Relaxed structures: I4/mmm KAgO(101) on P63/mmc WSe2(0001)

2 cells of KAgO(101) on 12 of WSe2(0001), with [010] along [1-210]; the film is strained by +2.3% and +1.3% in the plane and −1.5% along its normal. The learned potential PET-MAD placed the film on the substrate, for up to three pairs of terminations. DFT then relaxed up to 6 Å on each side of the interface, with the rest of the substrate held and the rest of the film rigid, and the same atoms of each slab alone.

The interface (32 Ag, 32 K, 32 O, 96 Se and 48 W atoms), relaxed in r2SCAN+rVV10:
240
Lattice="-4.949 -8.5719 0 9.8979 -5.7146 0 0 0 57.6" pbc="T T F"
Se 1.656 -10.484 6.816
Se 4.955 -10.484 6.816
Se -3.293 -7.626 6.816
Se 0.006 -7.626 6.816
Se 3.306 -7.626 6.816
Se 6.605 -7.626 6.816
Se -1.643 -4.769 6.816
Se 1.656 -4.769 6.816
Se 4.955 -4.769 6.816
Se 8.255 -4.769 6.816
Se 0.006 -1.912 6.816
Se 3.306 -1.912 6.816
W 4.953 -12.388 8.479
W 0.004 -9.531 8.479
W 3.303 -9.531 8.479
W 6.602 -9.531 8.479
W -1.646 -6.674 8.479
W 1.653 -6.674 8.479
W 4.953 -6.674 8.479
W 8.252 -6.674 8.479
W 0.004 -3.817 8.479
W 3.303 -3.817 8.479
W 6.602 -3.817 8.479
W 1.653 -0.959 8.479
Se 1.653 -10.484 10.14
Se 4.953 -10.484 10.14
Se -3.296 -7.627 10.14
Se 0.004 -7.627 10.14
Se 3.303 -7.627 10.14
Se 6.603 -7.627 10.14
Se -1.646 -4.769 10.14
Se 1.653 -4.769 10.14
Se 4.953 -4.769 10.14
Se 8.252 -4.769 10.14
Se 0.004 -1.912 10.14
Se 3.303 -1.912 10.14
Se 4.949 -12.382 13.456
Se 0 -9.524 13.456
Se 3.299 -9.524 13.456
Se 6.599 -9.524 13.456
Se -1.65 -6.667 13.456
Se 1.65 -6.667 13.456
Se 4.949 -6.667 13.456
Se 8.248 -6.667 13.456
Se 0 -3.81 13.456
Se 3.299 -3.81 13.456
Se 6.599 -3.81 13.456
Se 1.65 -0.952 13.456
W 1.65 -10.477 15.122
W 4.949 -10.477 15.122
W -3.299 -7.619 15.122
W 0 -7.619 15.122
W 3.299 -7.619 15.122
W 6.599 -7.619 15.122
W -1.65 -4.762 15.122
W 1.65 -4.762 15.122
W 4.949 -4.762 15.122
W 8.248 -4.762 15.122
W 0 -1.905 15.122
W 3.299 -1.905 15.122
Se 4.949 -12.382 16.788
Se 0 -9.524 16.788
Se 3.299 -9.524 16.788
Se 6.599 -9.524 16.788
Se -1.65 -6.667 16.788
Se 1.65 -6.667 16.788
Se 4.949 -6.667 16.788
Se 8.248 -6.667 16.788
Se 0 -3.81 16.788
Se 3.299 -3.81 16.788
Se 6.599 -3.81 16.788
Se 1.65 -0.952 16.788
Se 1.65 -10.477 19.997
Se 4.949 -10.477 19.997
Se -3.299 -7.619 19.997
Se 0 -7.619 19.997
Se 3.299 -7.619 19.997
Se 6.599 -7.619 19.997
Se -1.65 -4.762 19.997
Se 1.65 -4.762 19.997
Se 4.949 -4.762 19.997
Se 8.248 -4.762 19.997
Se 0 -1.905 19.997
Se 3.299 -1.905 19.997
W 4.949 -12.382 21.663
W 0 -9.524 21.663
W 3.299 -9.524 21.663
W 6.599 -9.524 21.663
W -1.65 -6.667 21.663
W 1.65 -6.667 21.663
W 4.949 -6.667 21.663
W 8.248 -6.667 21.663
W 0 -3.81 21.663
W 3.299 -3.81 21.663
W 6.599 -3.81 21.663
W 1.65 -0.952 21.663
Se 1.65 -10.477 23.33
Se 4.949 -10.477 23.33
Se -3.299 -7.619 23.33
Se 0 -7.619 23.33
Se 3.299 -7.619 23.33
Se 6.599 -7.619 23.33
Se -1.65 -4.762 23.33
Se 1.65 -4.762 23.33
Se 4.949 -4.762 23.33
Se 8.248 -4.762 23.33
Se 0 -1.905 23.33
Se 3.299 -1.905 23.33
Se 4.937 -12.384 26.586
Se -0.007 -9.525 26.59
Se 3.284 -9.526 26.579
Se 6.601 -9.533 26.573
Se -1.655 -6.671 26.583
Se 1.635 -6.666 26.587
Se 4.949 -6.671 26.581
Se 8.247 -6.669 26.575
Se -0.008 -3.813 26.589
Se 3.291 -3.81 26.592
Se 6.585 -3.809 26.577
Se 1.644 -0.955 26.592
W 4.943 -10.461 28.235
W -3.299 -7.616 28.248
W 3.29 -7.622 28.237
W 6.611 -7.632 28.241
W 4.952 -4.762 28.248
W 8.217 -4.77 28.245
W -0.017 -1.906 28.25
W -1.648 -10.473 28.255
W 1.639 -10.486 28.254
W -0.014 -7.624 28.259
W -1.658 -4.771 28.253
W 1.638 -4.764 28.253
Se 4.913 -12.365 29.871
Se -0.004 -9.527 29.931
Se 3.291 -9.521 29.91
Se 6.594 -9.53 29.919
Se -1.651 -6.665 29.93
Se 1.64 -6.674 29.912
Se 4.971 -6.689 29.879
Se 8.237 -6.666 29.927
Se -0.013 -3.812 29.921
Se 3.295 -3.806 29.905
Se 6.586 -3.818 29.937
Se 1.64 -0.96 29.908
K -3.645 -7.487 32.546
K 3.649 -5.801 32.537
O 6.018 -5.37 33.058
O -1.38 -6.821 33.199
K 4.356 -10.054 33.68
Ag 6.373 -7.256 33.73
Ag 7.808 -4.667 33.691
K 1.875 -2.906 33.749
Ag -0.995 -8.716 33.82
Ag 0.396 -6.093 33.81
O 4.67 -12.584 34.453
O 6.664 -9.115 34.519
O -0.724 -10.6 34.553
O 2.205 -5.423 34.554
Ag -1.373 -2.792 35.137
Ag 1.144 -9.98 35.154
Ag 2.585 -7.356 35.201
Ag 0.07 -0.206 35.179
K -2.796 -5.845 35.32
K 4.683 -4.461 35.347
O 2.977 -9.281 35.795
O 0.464 -2.117 35.809
K 3.623 -11.687 36.791
K -2.05 -10.062 36.828
K 5.378 -8.626 36.818
K 1.136 -4.528 36.821
O 6.02 -11.053 37.777
O 3.546 -3.909 37.779
K 1.956 -8.698 38.291
K -0.518 -1.555 38.291
Ag -3.523 -7.245 38.445
Ag 3.901 -5.817 38.445
Ag -2.041 -4.707 38.439
Ag 5.383 -3.279 38.439
O 2.281 -11.252 39.117
O -3.111 -9.14 39.131
O 4.313 -7.711 39.131
O -0.194 -4.109 39.117
Ag -1.265 -8.543 39.814
Ag 6.158 -7.114 39.814
Ag 0.21 -6.002 39.809
Ag 7.633 -4.574 39.809
K 4.631 -10.262 39.962
K 2.157 -3.119 39.962
O 0.575 -7.911 40.477
O 7.999 -6.482 40.477
K 1.271 -10.331 41.45
K -4.422 -8.722 41.462
K 3.001 -7.293 41.462
K -1.203 -3.187 41.45
O 3.694 -9.709 42.435
O 1.219 -2.566 42.435
K -0.363 -7.36 42.949
K 7.061 -5.931 42.949
Ag 4.056 -11.621 43.103
Ag 5.538 -9.083 43.097
Ag 1.582 -4.478 43.103
Ag 3.064 -1.94 43.097
O 4.468 -13.516 43.789
O -0.038 -9.913 43.775
O 7.385 -8.485 43.775
O 1.994 -6.372 43.789
Ag -3.584 -7.204 44.472
Ag 3.839 -5.775 44.472
Ag -2.109 -4.664 44.466
Ag 5.314 -3.235 44.466
K 2.312 -8.924 44.62
K -0.162 -1.78 44.62
O -1.744 -6.572 45.135
O 5.68 -5.143 45.135
K 3.112 -13.077 46.135
K -1.104 -8.993 46.057
K 6.319 -7.564 46.057
K 0.637 -5.933 46.135
O 1.304 -8.369 47.101
O 8.727 -6.94 47.101
K -2.867 -6.046 47.584
K 4.557 -4.618 47.584
Ag 3.151 -7.689 47.733
Ag 0.677 -0.545 47.733
Ag 1.616 -10.282 47.81
Ag -0.858 -3.139 47.81
O -2.405 -8.496 48.328
O 5.018 -7.068 48.328
O 1.962 -12.183 48.571
O -0.512 -5.04 48.571
Ag 5.354 -8.956 49.026
Ag 2.879 -1.813 49.026
K -0.109 -7.588 49.129
K 7.315 -6.16 49.129
Ag 3.847 -11.538 49.159
Ag 1.372 -4.394 49.159
O 5.679 -10.847 49.684
O 3.204 -3.703 49.684
K -2.027 -4.727 50.674
K 5.397 -3.298 50.674

The strained slab of I4/mmm KAgO(101) alone (32 Ag, 32 K and 32 O atoms), relaxed in r2SCAN+rVV10:
96
Lattice="-4.949 -8.5719 0 9.8979 -5.7146 0 0 0 32" pbc="T T F"
K -3.65 -7.196 6.825
K 3.776 -5.77 6.823
O -1.453 -6.773 7.76
O 5.972 -5.346 7.761
K 4.332 -10.037 8.341
Ag 0.382 -6.099 8.289
Ag 7.806 -4.672 8.291
K 1.857 -2.893 8.339
Ag -1.111 -8.66 8.42
Ag 6.314 -7.233 8.421
O 4.728 -12.581 8.889
O 2.253 -5.438 8.886
O -0.79 -10.546 9.129
O 6.634 -9.118 9.132
Ag 2.596 -7.339 9.649
Ag 1.074 -9.923 9.732
Ag -1.399 -2.78 9.734
Ag 0.122 -0.196 9.651
K -2.797 -5.86 9.877
K 4.625 -4.43 9.875
O 2.921 -9.244 10.364
O 0.448 -2.102 10.365
K 3.59 -11.691 11.324
K 1.116 -4.547 11.323
K -2.087 -10.041 11.396
K 5.335 -8.613 11.396
O 5.977 -11.041 12.325
O 3.503 -3.898 12.325
K 1.919 -8.684 12.835
K -0.556 -1.541 12.835
Ag -3.56 -7.231 12.989
Ag 3.863 -5.803 12.989
Ag -2.078 -4.693 12.983
Ag 5.345 -3.265 12.983
O 2.243 -11.238 13.661
O -3.148 -9.125 13.675
O 4.275 -7.697 13.675
O -0.231 -4.095 13.661
Ag -1.303 -8.529 14.358
Ag 6.121 -7.1 14.358
Ag 0.172 -5.988 14.352
Ag 7.596 -4.559 14.352
K 4.594 -10.248 14.507
K 2.119 -3.105 14.507
O 0.538 -7.896 15.021
O 7.961 -6.468 15.021
K 1.234 -10.316 15.994
K -4.46 -8.707 16.006
K 2.964 -7.279 16.006
K -1.241 -3.173 15.994
O 3.656 -9.695 16.979
O 1.182 -2.552 16.979
K -0.401 -7.345 17.493
K 7.023 -5.917 17.493
Ag 4.019 -11.607 17.647
Ag 5.501 -9.069 17.641
Ag 1.544 -4.464 17.647
Ag 3.026 -1.926 17.641
O 4.431 -13.501 18.334
O -0.076 -9.899 18.319
O 7.348 -8.47 18.319
O 1.956 -6.358 18.334
Ag -3.622 -7.19 19.016
Ag 3.802 -5.761 19.016
Ag -2.147 -4.649 19.011
Ag 5.277 -3.221 19.011
K 2.275 -8.909 19.165
K -0.2 -1.766 19.165
O -1.781 -6.558 19.679
O 5.642 -5.129 19.679
K -1.142 -8.979 20.601
K 6.281 -7.55 20.601
K 3.074 -13.062 20.679
K 0.6 -5.919 20.679
O 1.266 -8.355 21.645
O 8.69 -6.926 21.645
K -2.904 -6.032 22.128
K 4.519 -4.603 22.128
Ag 3.114 -7.674 22.276
Ag 0.639 -0.531 22.276
Ag 1.578 -10.268 22.354
Ag -0.896 -3.124 22.354
O -2.443 -8.482 22.872
O 4.98 -7.053 22.872
O 1.925 -12.169 23.115
O -0.55 -5.026 23.115
Ag 5.316 -8.942 23.571
Ag 2.842 -1.799 23.571
Ag 3.809 -11.523 23.703
K -0.146 -7.574 23.673
K 7.277 -6.145 23.673
Ag 1.335 -4.38 23.703
O 5.641 -10.832 24.228
O 3.167 -3.689 24.228
K -2.064 -4.713 25.218
K 5.359 -3.284 25.218
